Relaxed surfaces of Ti2NbGe2 (P4/mbm)

Miller indices refer to the conventional cell with roughly a = 6.9 Å, c = 3.5 Å. A slab's termination, or an adsorbate's site, needn't be the most stable one. Unless it was free, the lattice is the bulk crystal's, which may come from another functional.

A (211) slab (40 Ge, 20 Nb and 40 Ti atoms), relaxed in r2SCAN:
100
Lattice="9.7328 0 0 -4.7809 14.4845 0 0 0 26.2372" pbc="T T F"
Nb 1.819 0.641 7.847
Ge 4.224 3.297 8.091
Ge -1.821 7.023 8.116
Ge -3.016 10.591 8.106
Ge 0.638 14.278 8.102
Ge 9.116 1.842 8.408
Ti 0.727 6.554 8.405
Ti 3.198 13.83 8.356
Ge 1.802 9.077 8.502
Nb -1.128 4.479 8.642
Ti 5.778 5.572 8.605
Nb 1.382 11.725 8.646
Ge -4.178 12.786 8.578
Ti -1.5 12.821 8.638
Ge 3.089 5.458 8.682
Ti 3.924 10.661 8.697
Ti 1.491 3.33 8.794
Ti 6.421 2.14 9.024
Ti -0.89 9.354 9.067
Nb 6.243 8.486 9.646
Nb 3.676 1.214 9.657
Ti 3.346 7.483 10.347
Ti 0.928 0.27 10.388
Ge 6.813 4.186 10.543
Ge 7.982 0.653 10.567
Ge 0.713 7.891 10.602
Ge -0.442 11.423 10.551
Ti 4.132 4.053 10.837
Nb 1.329 5.271 10.835
Ti -1.476 6.489 10.773
Ti -3.148 11.32 10.842
Nb 3.799 12.512 10.797
Ti 1.011 13.726 10.766
Ge 4.433 9.881 11.039
Ge 5.55 6.336 11.098
Ge 1.978 2.66 11.155
Ti -0.712 3.01 11.2
Ti 1.745 10.248 11.21
Ge -1.674 13.554 11.168
Nb 6.165 2.042 11.973
Nb -1.094 9.281 11.981
Ti 5.862 8.316 12.711
Ti 3.373 1.068 12.782
Ge -0.447 5.025 12.815
Ge 2.023 12.265 12.808
Ge 0.702 1.406 12.89
Ge 3.183 8.646 12.854
Ti 8.251 0.042 13.068
Ti 6.598 4.867 13.144
Nb 3.799 6.073 13.119
Ti 1 7.278 13.094
Nb -3.457 13.315 13.119
Ti -0.652 12.103 13.17
Ge -2.836 10.74 13.347
Ge 4.415 3.5 13.384
Ge -1.687 7.121 13.422
Ge 0.795 14.365 13.43
Ti 1.736 3.83 13.526
Ti 4.226 11.078 13.456
Nb 8.693 2.864 14.256
Nb 1.433 10.104 14.264
Ti 5.854 1.898 15.027
Ti -1.422 9.136 15.037
Ge 2.049 5.81 15.139
Ge 5.62 9.486 15.082
Ge 4.492 13.076 15.07
Ge 3.166 2.265 15.199
Ti 1.014 0.825 15.395
Nb 6.269 6.874 15.403
Ti 3.467 8.092 15.4
Nb -0.981 14.118 15.44
Ti -0.658 5.657 15.465
Ti 1.807 12.904 15.472
Ge 6.886 4.255 15.635
Ge 8.041 0.723 15.686
Ge 0.785 7.96 15.695
Ge -0.384 11.493 15.671
Ti -3.062 11.876 15.849
Ti 4.252 4.663 15.891
Nb 1.356 3.659 16.591
Nb 3.923 10.931 16.58
Ti 8.489 2.792 17.17
Ti 1.178 10.006 17.213
Ti 6.108 8.815 17.443
Ti 3.675 1.484 17.54
Nb 6.217 0.421 17.591
Ti 1.821 6.574 17.633
Ge 4.509 6.687 17.556
Nb -1.006 7.667 17.596
Ti 4.317 13.809 17.599
Ge 5.797 3.068 17.735
Ge -2.737 13.844 17.659
Ti 6.871 5.591 17.833
Ge -1.517 10.304 17.829
Ti -0.38 12.8 17.881
Ge 0.882 1.555 18.131
Ge -0.314 5.122 18.121
Ge 3.375 8.849 18.146
Ge 2.18 12.352 18.135
Nb 5.78 11.504 18.39

A (211) slab (20 Ge, 10 Nb and 20 Ti atoms), relaxed in r2SCAN with the first 17 atoms held:
50
Lattice="7.6538 0 0 -3.1485 9.2095 0 0 0 25.483" pbc="T T F"
Ti -1.147 5.704 10.798
Nb -0.896 8.762 10.827
Ti 2.504 2.609 10.856
Ge 4.498 0.98 11.075
Ge -0.116 3.225 11.127
Ti 1.892 7.543 11.219
Nb 3.718 5.196 11.973
Ti 5.544 2.849 12.727
Ge -0.101 7.167 12.819
Ge 6.087 0.203 12.871
Nb 0.678 1.631 13.119
Ti 0.93 4.688 13.147
Ti 4.932 7.783 13.09
Ge 2.924 3.058 13.366
Ge -1.69 5.304 13.418
Ti 3.467 0.412 13.51
Nb 2.144 7.275 14.264
Nb 6.519 1.471 7.841
Ge 3.148 2.953 8.1
Ge -1.553 5.207 8.116
Ti -1.941 7.769 8.378
Ge 2.974 8.022 8.403
Ge 1.449 1.128 8.59
Ti 0.526 3.655 8.611
Nb 0.625 6.712 8.632
Ti 3.994 0.299 8.74
Ti 3.566 5.396 9.031
Nb 5.326 3.071 9.614
Ti 7.115 0.775 10.382
Ge 1.493 5.103 10.535
Ge 4.473 7.344 10.58
Ti 3.976 4.919 15.03
Ge 1.494 0.048 15.125
Ge 4.488 2.255 15.165
Ti 6.513 0.657 15.385
Nb -0.887 3.704 15.406
Ti -0.627 6.744 15.457
Ge 1.405 5.125 15.643
Ge 4.381 7.377 15.697
Ti 1.882 2.505 15.882
Nb 3.753 0.097 16.583
Ti 2.277 7.116 17.175
Ge -0.107 2.099 17.544
Ti 5.031 2.941 17.523
Nb 5.244 5.741 17.576
Ti -2.293 8.803 17.621
Ge 2.887 4.481 17.732
Ti 0.153 4.681 17.839
Ge 5.894 0.326 18.13
Ge -0.238 7.245 18.118

A (221) slab (24 Ge, 12 Nb and 24 Ti atoms), relaxed in r2SCAN:
60
Lattice="9.6469 0 0 4.8235 8.4535 0 0 0 26.6636" pbc="T T F"
Ge 12.122 4.695 7.277
Ti 4.078 6.683 7.806
Ti 2.462 2.316 8.186
Ge 5.981 8.44 8.189
Ge 8.511 8.393 8.283
Nb 4.81 4.283 8.485
Nb 9.805 4.628 8.597
Ge 7.348 3.472 8.924
Ti 7.027 6.078 8.902
Ge 12.009 7.867 9.304
Ti 8.939 1.349 9.461
Ti 5.527 1.434 9.452
Ti 12.067 5.283 10.011
Ge 10.771 2.913 10.347
Nb 9.619 7.029 10.253
Ge 3.673 2.909 10.416
Nb 4.818 7.108 10.373
Ti 2.388 0.541 10.686
Ge 7.242 2.205 11.338
Ti 8.867 4.325 11.345
Ti 5.617 4.315 11.362
Ge 7.251 6.479 11.36
Ti 12.078 8.123 11.951
Nb 4.835 1.499 12.324
Nb 9.643 1.519 12.325
Ge 3.661 5.743 12.357
Ge 10.789 5.771 12.351
Ti 2.394 3.399 12.738
Ge 2.41 0.871 13.256
Ti 5.58 7.179 13.304
Ge 7.237 5.027 13.407
Ti 8.89 7.173 13.359
Ti 7.253 2.499 13.925
Ge 8.505 0.127 14.313
Ge 5.986 0.155 14.307
Nb 4.812 4.399 14.34
Nb 9.651 4.379 14.338
Ti 12.039 6.229 14.713
Ti 4.03 1.583 15.302
Ti 10.426 1.573 15.318
Ge 2.404 3.693 15.326
Ge 7.219 7.872 15.303
Ti 7.259 5.357 15.977
Ge 5.974 2.989 16.247
Ge 8.523 2.985 16.317
Nb 9.652 7.244 16.29
Nb 4.851 7.322 16.411
Ti 7.227 0.616 16.653
Ti 4.12 4.464 17.211
Ti 10.355 4.549 17.203
Ge 12.108 6.484 17.36
Ge 2.299 2.426 17.739
Ti 7.443 8.273 17.761
Nb 9.488 1.27 18.067
Nb 4.836 1.615 18.179
Ge 5.96 5.958 18.381
Ti 7.185 3.582 18.477
Ge 8.489 5.912 18.475
Ti 10.392 7.669 18.858
Ge 7.172 1.203 19.386

A (111) slab (32 Ge, 16 Nb and 32 Ti atoms), relaxed in r2SCAN:
80
Lattice="9.6469 0 0 0 11.8852 0 0 0 26.0497" pbc="T T F"
Ge 5.995 7.079 7.377
Ge 8.476 7.079 7.377
Ge 7.235 0.094 7.934
Ti 2.412 3.648 8.008
Ge 2.412 6.173 8.026
Ti 7.235 9.317 7.97
Nb 0.066 5.181 8.85
Nb 4.757 5.181 8.85
Ti 0.727 7.992 8.871
Ti 4.096 7.992 8.871
Nb 4.889 11.102 8.909
Nb 9.582 11.102 8.909
Ti 5.614 1.89 8.955
Ti 8.856 1.89 8.955
Ge 2.412 10.12 9.028
Ge 7.235 4.079 9.079
Ti 2.412 0.74 9.798
Ti 7.235 6.65 9.795
Ge 1.129 3.107 10.171
Ge 3.694 3.107 10.171
Ge 5.973 9.072 10.239
Ge 8.497 9.072 10.239
Ti 7.235 11.469 10.63
Ti 2.412 5.492 10.657
Ge 2.412 8.105 10.916
Ge 7.235 2.161 10.972
Nb 0.003 1.151 11.611
Nb 4.82 1.151 11.611
Ti 5.591 4.149 11.603
Ti 8.879 4.149 11.603
Nb 0.001 7.094 11.611
Nb 4.822 7.094 11.611
Ti 0.783 10.104 11.591
Ti 4.04 10.104 11.591
Ge 2.412 0.227 12.299
Ge 7.235 6.158 12.297
Ti 2.412 2.806 12.563
Ti 7.235 8.731 12.609
Ge 1.151 5.138 13.025
Ge 3.672 5.138 13.025
Ge 5.974 11.082 13.025
Ge 8.496 11.082 13.025
Ti 2.412 7.489 13.441
Ti 7.235 1.529 13.487
Ge 7.235 4.108 13.751
Ge 2.412 10.062 13.753
Ti 0.768 0.186 14.447
Ti 4.056 0.186 14.447
Nb 4.827 3.184 14.438
Nb 9.644 3.184 14.438
Nb 4.825 9.126 14.439
Nb 9.646 9.126 14.439
Ti 5.607 6.116 14.459
Ti 8.864 6.116 14.459
Ge 2.412 2.174 15.077
Ge 7.235 8.116 15.134
Ti 2.412 4.751 15.42
Ti 7.235 10.729 15.392
Ge 1.15 7.148 15.811
Ge 3.673 7.148 15.811
Ge 5.953 1.228 15.879
Ge 8.517 1.228 15.879
Ti 7.235 3.595 16.251
Ti 2.412 9.57 16.255
Ge 2.412 0.256 16.971
Ge 7.235 6.1 17.022
Ti 0.791 2.445 17.095
Ti 4.033 2.445 17.095
Nb 0.065 5.118 17.14
Nb 4.758 5.118 17.14
Ti 5.551 8.228 17.179
Ti 8.92 8.228 17.179
Nb 4.89 11.039 17.2
Nb 9.581 11.039 17.2
Ti 7.235 0.687 18.042
Ge 7.235 10.047 18.024
Ge 2.412 4.241 18.116
Ti 2.412 6.903 18.08
Ge 1.171 9.141 18.672
Ge 3.652 9.141 18.672

A (201) slab (20 Ge, 10 Nb and 20 Ti atoms), relaxed in r2SCAN:
50
Lattice="6.8214 0 0 0 9.7328 0 0 0 25.7827" pbc="T T F"
Ge 4.334 4.281 7.25
Ge 5.898 9.147 7.25
Ti 4.552 1.506 7.823
Ti 5.68 6.373 7.823
Nb 6.776 3.845 8.209
Nb 3.456 8.711 8.209
Ge 2.481 3.047 8.437
Ge 0.929 7.913 8.437
Ti 1.187 0.813 8.487
Ti 2.224 5.679 8.487
Ge 5.956 1.959 9.846
Ge 4.276 6.825 9.846
Ti 4.527 4.113 10.079
Ti 5.705 8.979 10.079
Nb 3.405 1.305 10.422
Nb 0.005 6.172 10.422
Ti 1.199 3.387 10.818
Ti 2.212 8.253 10.818
Ge 0.893 0.702 11.109
Ge 2.518 5.569 11.109
Ge 5.934 4.421 12.249
Ge 4.298 9.287 12.249
Ti 5.67 1.733 12.521
Ti 4.562 6.599 12.521
Nb 3.411 3.799 12.891
Nb 0 8.666 12.891
Ti 2.259 1 13.262
Ti 1.151 5.866 13.262
Ge 0.888 3.178 13.534
Ge 2.523 8.044 13.534
Ge 4.304 2.03 14.674
Ge 5.928 6.897 14.674
Ti 5.623 4.212 14.965
Ti 4.609 9.078 14.965
Nb 6.816 1.427 15.36
Nb 3.416 6.293 15.36
Ti 2.294 3.486 15.704
Ti 1.116 8.352 15.704
Ge 2.546 0.773 15.937
Ge 0.865 5.64 15.937
Ti 4.598 1.919 17.296
Ge 4.34 4.552 17.346
Ti 5.634 6.786 17.296
Ge 5.892 9.419 17.346
Nb 0.045 3.754 17.574
Nb 3.365 8.62 17.574
Ti 1.142 1.226 17.96
Ti 2.269 6.092 17.96
Ge 2.488 3.318 18.533
Ge 0.923 8.184 18.533
